Relaxed structures: P63/mmc Mg(0001) on R-3m RbTbSe2(0001)

7 cells of Mg(0001) on 4 of RbTbSe2(0001), with [41-50] along [1-210]; the film is strained by +1.4% and +1.4% in the plane and −0.6% along its normal. The learned potential PET-MAD placed the film on the substrate, for up to three pairs of terminations. DFT then relaxed up to 6 Å on each side of the interface, with the rest of the substrate held and the rest of the film rigid, and the same atoms of each slab alone.

The interface (Mg35Rb12Se24Tb12), relaxed in r2SCAN+rVV10:
83
Lattice="-8.4301 0 0 4.2151 -7.3007 0 0 0 50.4" pbc="T T F"
Rb -2.127 -3.666 6.572
Rb -4.235 -0.016 6.572
Se -4.225 -4.873 8.686
Se 0.007 -4.864 8.677
Se -6.332 -1.223 8.686
Se -2.101 -1.214 8.677
Tb -2.128 -6.096 10.239
Tb 2.121 -6.079 10.224
Tb -4.236 -2.446 10.239
Tb 0.014 -2.428 10.224
Se -2.107 -3.65 11.795
Se 2.108 -3.65 11.795
Se -4.215 0 11.795
Se 0 0 11.795
Rb -4.215 -4.867 14.18
Rb 0 -4.867 14.18
Rb -6.323 -1.217 14.18
Rb -2.107 -1.217 14.18
Se -2.108 -6.084 16.565
Se 2.107 -6.084 16.565
Se -4.215 -2.434 16.565
Se 0 -2.434 16.565
Tb -2.107 -3.65 18.13
Tb 2.108 -3.65 18.13
Tb -4.215 0 18.13
Tb 0 0 18.13
Se -4.215 -4.867 19.695
Se 0 -4.867 19.695
Se -6.323 -1.217 19.695
Se -2.107 -1.217 19.695
Rb -2.108 -6.084 22.08
Rb 2.107 -6.084 22.08
Rb -4.215 -2.434 22.08
Rb 0 -2.434 22.08
Se -4.205 -7.293 24.442
Se -2.115 -3.655 24.448
Se -6.313 -3.643 24.443
Se -4.222 -0.004 24.447
Tb -4.236 -4.875 26.039
Tb 0.015 -4.855 26.018
Tb -6.343 -1.223 26.037
Tb -2.092 -1.205 26.016
Se -2.116 -6.08 27.57
Se 2.107 -6.081 27.565
Se -4.223 -2.432 27.568
Se 0.001 -2.428 27.563
Rb -0.003 -7.298 29.729
Rb -2.103 -3.632 29.73
Mg -6.648 -2.623 33.416
Mg -0.633 -0.544 33.424
Mg -1.837 -6.795 33.493
Mg 1.177 -5.756 33.487
Mg -4.244 -4.712 33.459
Mg -3.636 -1.594 33.518
Mg -1.222 -3.677 33.552
Mg -3.623 -6.455 36.113
Mg -0.603 -5.421 36.141
Mg 2.402 -4.363 36.109
Mg -3.018 -3.333 36.139
Mg 0.003 -2.276 36.116
Mg -5.427 -1.245 36.123
Mg -2.406 -0.2 36.123
Mg -1.823 -6.81 38.691
Mg 1.188 -5.767 38.691
Mg -4.231 -4.724 38.691
Mg -1.221 -3.681 38.691
Mg -6.64 -2.638 38.691
Mg -3.629 -1.595 38.691
Mg -0.619 -0.552 38.691
Mg -3.627 -6.462 41.271
Mg -0.616 -5.419 41.271
Mg 2.394 -4.376 41.271
Mg -3.025 -3.333 41.271
Mg -0.014 -2.29 41.271
Mg -5.434 -1.247 41.271
Mg -2.423 -0.204 41.271
Mg -1.822 -6.811 43.869
Mg 1.189 -5.768 43.869
Mg -4.231 -4.725 43.869
Mg -1.22 -3.682 43.869
Mg -6.639 -2.639 43.869
Mg -3.628 -1.596 43.869
Mg -0.618 -0.553 43.869

The strained slab of P63/mmc Mg(0001) alone (Mg35), relaxed in r2SCAN+rVV10:
35
Lattice="-8.4301 0 0 4.2151 -7.3007 0 0 0 24" pbc="T T F"
Mg -1.827 -6.798 6.801
Mg 1.183 -5.755 6.801
Mg -4.236 -4.712 6.801
Mg -1.225 -3.67 6.801
Mg -6.644 -2.627 6.801
Mg -3.633 -1.583 6.801
Mg -0.623 -0.54 6.801
Mg -3.615 -6.452 9.437
Mg -0.604 -5.409 9.437
Mg 2.407 -4.366 9.437
Mg -3.013 -3.323 9.437
Mg -0.002 -2.28 9.437
Mg -5.421 -1.237 9.437
Mg -2.41 -0.194 9.437
Mg -1.819 -6.8 11.998
Mg 1.192 -5.757 11.998
Mg -4.227 -4.715 11.998
Mg -1.216 -3.671 11.998
Mg -6.636 -2.629 11.998
Mg -3.625 -1.586 11.998
Mg -0.614 -0.543 11.998
Mg -3.623 -6.453 14.578
Mg -0.612 -5.41 14.578
Mg 2.399 -4.367 14.578
Mg -3.021 -3.324 14.578
Mg -0.01 -2.281 14.578
Mg -5.429 -1.238 14.578
Mg -2.418 -0.195 14.578
Mg -1.818 -6.802 17.177
Mg 1.193 -5.759 17.177
Mg -4.226 -4.716 17.177
Mg -1.216 -3.673 17.177
Mg -6.635 -2.63 17.177
Mg -3.624 -1.587 17.177
Mg -0.613 -0.544 17.177
